Relaxed structures: Ti3VC2Sb2

In Ti3VC2Sb2, every Sb atom was replaced by P, As or Sn. Each began in the structure of Ti3VC2Sb2, and the atoms and the lattice relaxed within its symmetry.

Ti3VC2Sb2 (P3m1), relaxed in r2SCAN+D3(BJ)+SOC:
{"group": "P3m1", "cell": {"a": 3.217, "c": 12.741}, "sites": [["C", "1c", "2/3", "1/3", 0.4279], ["C", "1c", "2/3", "1/3", 0.9173], ["Sb", "1a", 0, 0, 0.6839], ["Sb", "1b", "1/3", "2/3", 0.1722], ["Ti", "1a", 0, 0, 0.0001], ["Ti", "1a", 0, 0, 0.343], ["Ti", "1b", "1/3", "2/3", 0.5134], ["V", "1b", "1/3", "2/3", 0.842]]}

Ti3VC2P2 (P3m1), relaxed in r2SCAN+D3(BJ)+SOC:
{"group": "P3m1", "cell": {"a": 3.134, "c": 11.244}, "sites": [["C", "1c", "2/3", "1/3", 0.4264], ["C", "1c", "2/3", "1/3", 0.9196], ["P", "1a", 0, 0, 0.6835], ["P", "1b", "1/3", "2/3", 0.1723], ["Ti", "1a", 0, 0, 0.0211], ["Ti", "1a", 0, 0, 0.3229], ["Ti", "1b", "1/3", "2/3", 0.5298], ["V", "1b", "1/3", "2/3", 0.8243]]}

Ti3VC2As2 (P3m1), relaxed in PBEsol:
{"group": "P3m1", "cell": {"a": 3.13, "c": 11.818}, "sites": [["As", "1a", 0, 0, 0.6833], ["As", "1b", "1/3", "2/3", 0.1726], ["C", "1c", "2/3", "1/3", 0.4275], ["C", "1c", "2/3", "1/3", 0.9177], ["Ti", "1a", 0, 0, 0.012], ["Ti", "1a", 0, 0, 0.3318], ["Ti", "1b", "1/3", "2/3", 0.5238], ["V", "1b", "1/3", "2/3", 0.8313]]}

Ti3VC2As2 (P3m1), relaxed in r2SCAN+D3(BJ)+SOC:
{"group": "P3m1", "cell": {"a": 3.158, "c": 11.712}, "sites": [["As", "1a", 0, 0, 0.6832], ["As", "1b", "1/3", "2/3", 0.1725], ["C", "1c", "2/3", "1/3", 0.4269], ["C", "1c", "2/3", "1/3", 0.9186], ["Ti", "1a", 0, 0, 0.0135], ["Ti", "1a", 0, 0, 0.3302], ["Ti", "1b", "1/3", "2/3", 0.5243], ["V", "1b", "1/3", "2/3", 0.8307]]}

Ti3VC2Sn2 (P3m1), relaxed in PBEsol:
{"group": "P3m1", "cell": {"a": 3.127, "c": 13.387}, "sites": [["C", "1c", "2/3", "1/3", 0.4271], ["C", "1c", "2/3", "1/3", 0.9186], ["Sn", "1a", 0, 0, 0.6821], ["Sn", "1b", "1/3", "2/3", 0.1726], ["Ti", "1a", 0, 0, 0.3444], ["Ti", "1a", 0, 0, 0.9999], ["Ti", "1b", "1/3", "2/3", 0.5103], ["V", "1b", "1/3", "2/3", 0.8449]]}

Ti3VC2Sn2 (P3m1), relaxed in r2SCAN+D3(BJ)+SOC:
{"group": "P3m1", "cell": {"a": 3.137, "c": 13.382}, "sites": [["C", "1c", "2/3", "1/3", 0.4271], ["C", "1c", "2/3", "1/3", 0.9186], ["Sn", "1a", 0, 0, 0.6821], ["Sn", "1b", "1/3", "2/3", 0.1726], ["Ti", "1a", 0, 0, 0.344], ["Ti", "1a", 0, 0, 0.9999], ["Ti", "1b", "1/3", "2/3", 0.5107], ["V", "1b", "1/3", "2/3", 0.8449]]}

Ti3VC2As2 (P3m1), held on the lattice of Ti3VC2Sb2, relaxed in r2SCAN:
{"group": "P3m1", "cell": {"a": 3.235, "c": 12.831}, "sites": [["As", "1a", 0, 0, 0.6859], ["As", "1b", "1/3", "2/3", 0.1727], ["C", "1c", "2/3", "1/3", 0.4293], ["C", "1c", "2/3", "1/3", 0.9157], ["Ti", "1a", 0, 0, 0.0033], ["Ti", "1a", 0, 0, 0.3392], ["Ti", "1b", "1/3", "2/3", 0.5207], ["V", "1b", "1/3", "2/3", 0.8331]]}

Ti3VC2As2 (P3m1), held on the lattice of Ti3VC2Sb2, relaxed in PBEsol:
{"group": "P3m1", "cell": {"a": 3.202, "c": 12.773}, "sites": [["As", "1a", 0, 0, 0.6858], ["As", "1b", "1/3", "2/3", 0.1722], ["C", "1c", "2/3", "1/3", 0.4293], ["C", "1c", "2/3", "1/3", 0.9154], ["Ti", "1a", 0, 0, 0.0039], ["Ti", "1a", 0, 0, 0.3393], ["Ti", "1b", "1/3", "2/3", 0.5204], ["V", "1b", "1/3", "2/3", 0.8335]]}

Ti3VC2As2 (P3m1), held on the lattice of Ti3VC2Sb2, relaxed in r2SCAN+D3(BJ)+SOC:
{"group": "P3m1", "cell": {"a": 3.217, "c": 12.741}, "sites": [["As", "1a", 0, 0, 0.6855], ["As", "1b", "1/3", "2/3", 0.1726], ["C", "1c", "2/3", "1/3", 0.429], ["C", "1c", "2/3", "1/3", 0.916], ["Ti", "1a", 0, 0, 0.0047], ["Ti", "1a", 0, 0, 0.3381], ["Ti", "1b", "1/3", "2/3", 0.5212], ["V", "1b", "1/3", "2/3", 0.8328]]}
